Computed properties of AgTlRuF6 (F-43m)

AgTlRuF6 was built from KTlRuF6 (F-43m; itself a constructed crystal) by replacing K by Ag.

How was it computed?
r2SCAN: meta-GGA DFT (VASP), gave the structure
PBEsol: plane-wave DFT (VASP), relaxed for itself
SevenNet-l3i5: machine-learned potential, relaxed for itself

Computing times, on virtual CPUs of a shared Intel Xeon server
Method | k-points | One run
r2SCAN (VASP) | 7×7×7 | not given
r2SCAN (GPAW) | 7×7×7 | 2.8 min on 6 CPUs
PBEsol (VASP) | 7×7×7 | not given
SevenNet-l3i5 | n/a | under 1 s on 1 CPU
PBEsol+DMFT (w2dynamics) | 10×10×10 | not given
One run is the wall time to compute the 9-atom cell from scratch, at fixed geometry with those k-points, plus any analysis of its bands, orbitals and charges, which differs between methods. DMFT's k-points and times are for primitive cells, which can have fewer atoms, and one run covers its bands and all the iterations of its loop.

A machine-learned potential finds that this structure, once disturbed, distorts and gains at least 39 meV per atom. r2SCAN often misses the gap of magnetic compounds like this one. The density of states is a broadened average over interpolated bands, and can be 20% or more from the value at the Fermi level itself. The spins were started parallel, and another order may lie lower. A review of the runs doubts the density of states, as the average over energy may be far from the value at the Fermi level itself, and can even change the other way.

Where are the atoms?
The crystal is cubic (F-43m). Its primitive cell in extended XYZ format, in Å:
9
Lattice="0 4.0949 4.0949 4.0949 0 4.0949 4.0949 4.0949 0" pbc="T T T"
F 4.214 6.142 6.142
F 6.142 6.142 8.071
F 8.071 6.142 6.142
F 6.142 6.142 4.214
F 6.142 4.214 6.142
F 6.142 8.071 6.142
Ag 0 0 0
Ru 6.142 6.142 6.142
Tl 4.095 4.095 4.095

What does the calculation predict?
Formation energy (eV/atom): r2SCAN gives −1.788, PBEsol gives −1.526, SevenNet-l3i5 gives −1.610
Spin moment per atom (μB): r2SCAN gives 0.22, PBEsol gives 0.22
Volume per atom (Å³): r2SCAN gives 15.26, PBEsol gives 15.12, SevenNet-l3i5 gives 16.47
Density of states at E_F (states/eV per atom): r2SCAN gives 0.83, PBEsol gives 0.80

It has no band gap in r2SCAN, and the states at the Fermi level are mainly Ru d. The hybrid HSE06 in the program VASP has no result, as it failed a test of convergence. Dynamical mean-field theory (PBEsol+DMFT in w2dynamics; U = 4.8 eV and J = 0.62 eV on Ru d; a static U of 12 eV on F p) describes the paramagnet at 600 K. Such results depend on U and J, and a gap is typically 0.6 eV off. The paramagnet is an insulator, whose states are 9% Ru d just below the gap and 89% just above. It has a gap of about 1.4 eV and unscreened d moments of up to 1.8 μB.

What is known of its stability?
At 0 K, SevenNet-l3i5 finds it unstable, with imaginary vibration at the zone centre (down to 112i cm⁻¹).